Relaxed structures: Pm-3m SmRh(110) on Pbcn BiVO4(010)

3 cells of SmRh(110) on 2 of BiVO4(010), with [1-10] along [100]; the film is strained by +2.2% and +1.1% in the plane and −1.5% along its normal. The learned potential PET-MAD placed the film on the substrate, for up to three pairs of terminations. DFT then relaxed up to 6 Å on each side of the interface, with the rest of the substrate held and the rest of the film rigid, and the same atoms of each slab alone.

The interface (16 Bi, 64 O, 15 Rh, 15 Sm and 16 V atoms), relaxed in r2SCAN+rVV10:
126
Lattice="5.0138 0 0 0 10.5134 0 0 0 48" pbc="T T F"
O 3.266 0.197 7.087
O 1.741 2.43 7.094
O 3.266 5.453 7.087
O 1.741 7.686 7.094
V 2.506 1.311 8.043
V 2.506 6.568 8.043
Bi 0.001 3.939 8.063
Bi 0.001 9.196 8.063
O 1.23 0.415 8.961
O 3.788 2.207 8.956
O 1.23 5.672 8.961
O 3.788 7.463 8.956
O 1.199 3.08 9.807
O 3.816 4.799 9.804
O 1.199 8.337 9.807
O 3.816 10.056 9.804
V 2.506 3.944 10.644
V 2.506 9.201 10.644
Bi 0 1.316 10.754
Bi 0 6.572 10.754
O 3.222 2.84 11.677
O 1.792 5.048 11.679
O 3.222 8.097 11.677
O 1.792 10.305 11.679
O 4.276 0.214 13.034
O 0.737 2.415 13.034
O 4.276 5.47 13.034
O 0.737 7.671 13.034
Bi 2.507 3.942 13.929
Bi 2.507 9.199 13.929
V 0 1.314 14.081
V 0 6.571 14.081
O 1.279 0.438 14.937
O 3.735 2.19 14.937
O 1.279 5.695 14.937
O 3.735 7.447 14.937
O 1.279 3.066 15.746
O 3.735 4.819 15.746
O 1.279 8.323 15.746
O 3.735 10.075 15.746
V 0 3.942 16.602
V 0 9.199 16.602
Bi 2.507 1.314 16.755
Bi 2.507 6.571 16.755
O 4.276 2.842 17.649
O 0.737 5.043 17.649
O 4.276 8.099 17.649
O 0.737 10.3 17.649
O 3.244 0.214 18.996
O 1.769 2.415 18.996
O 3.244 5.47 18.996
O 1.769 7.671 18.996
Bi 0 3.942 19.891
Bi 0 9.199 19.891
V 2.507 1.314 20.044
V 2.507 6.571 20.044
O 1.228 0.438 20.9
O 3.786 2.19 20.9
O 1.228 5.695 20.9
O 3.786 7.447 20.9
O 1.228 3.066 21.709
O 3.786 4.819 21.709
O 1.228 8.323 21.709
O 3.786 10.075 21.709
V 2.507 3.942 22.565
V 2.507 9.199 22.565
Bi 0 1.314 22.717
Bi 0 6.571 22.717
O 3.244 2.842 23.612
O 1.769 5.043 23.612
O 3.244 8.099 23.612
O 1.769 10.3 23.612
O 0.849 2.364 24.884
O 4.125 0.33 24.984
O 0.685 7.738 24.989
O 4.289 5.529 25.065
Bi 2.604 3.867 25.856
Bi 2.499 9.323 25.871
V 0.051 1.344 25.967
V 0.074 6.612 26.063
O 1.226 0.342 26.75
O 1.405 5.695 26.797
O 3.986 2.358 26.895
O 3.856 7.395 27.122
O 1.393 3.153 27.661
O 1.271 8.169 27.658
O 3.767 4.738 27.785
O 3.641 9.896 27.796
V 4.988 3.595 28.458
V 4.899 8.897 28.468
Bi 2.522 6.405 28.578
Bi 2.479 1.022 29.344
O 4.504 2.238 29.426
O 0.685 10.074 29.443
O 0.531 4.602 29.839
O 4.309 7.847 29.802
Sm 4.997 6.228 31.416
Sm 0.007 2.788 31.546
Sm 5.011 9.69 31.557
Rh 2.689 4.529 31.933
Rh 2.258 7.926 31.944
Rh 2.473 0.936 31.955
Rh 5.013 4.493 34.047
Rh 0.022 0.971 34.083
Sm 2.524 2.749 34.092
Sm 2.514 6.22 34.061
Rh 0.012 7.959 34.057
Sm 2.524 9.696 34.105
Rh 2.533 0.968 36.456
Sm 0.026 2.72 36.456
Rh 2.533 4.473 36.456
Sm 0.026 6.225 36.456
Rh 2.533 7.977 36.456
Sm 0.026 9.729 36.456
Rh 0.023 0.966 38.848
Sm 2.534 2.72 38.763
Rh 0.023 4.47 38.848
Sm 2.534 6.225 38.763
Rh 0.023 7.975 38.848
Sm 2.534 9.729 38.763
Rh 2.531 0.966 40.891
Rh 2.531 4.471 40.891
Rh 2.531 7.975 40.891
Sm 0.028 2.719 41.107
Sm 0.028 6.223 41.107
Sm 0.028 9.728 41.107

The strained slab of Pm-3m SmRh(110) alone (15 Rh and 15 Sm atoms), relaxed in r2SCAN+rVV10:
30
Lattice="5.0138 0 0 0 10.5134 0 0 0 22.4" pbc="T T F"
Sm 5.01 2.709 6.344
Sm 5.01 6.213 6.344
Sm 5.01 9.718 6.344
Rh 2.504 0.957 6.668
Rh 2.504 4.461 6.668
Rh 2.504 7.966 6.668
Rh 5.01 0.957 8.717
Rh 5.01 4.461 8.717
Rh 5.01 7.966 8.717
Sm 2.503 2.709 8.806
Sm 2.503 6.213 8.806
Sm 2.503 9.718 8.806
Rh 2.502 0.957 11.2
Sm 5.009 2.709 11.2
Rh 2.502 4.461 11.2
Sm 5.009 6.214 11.2
Rh 2.502 7.966 11.2
Sm 5.009 9.718 11.2
Sm 2.504 2.709 13.506
Sm 2.504 6.214 13.506
Sm 2.504 9.718 13.506
Rh 5.006 0.955 13.591
Rh 5.006 4.459 13.591
Rh 5.006 7.964 13.591
Rh 2.501 0.955 15.634
Rh 2.501 4.46 15.634
Rh 2.501 7.964 15.634
Sm 5.011 2.708 15.851
Sm 5.011 6.212 15.851
Sm 5.011 9.717 15.851
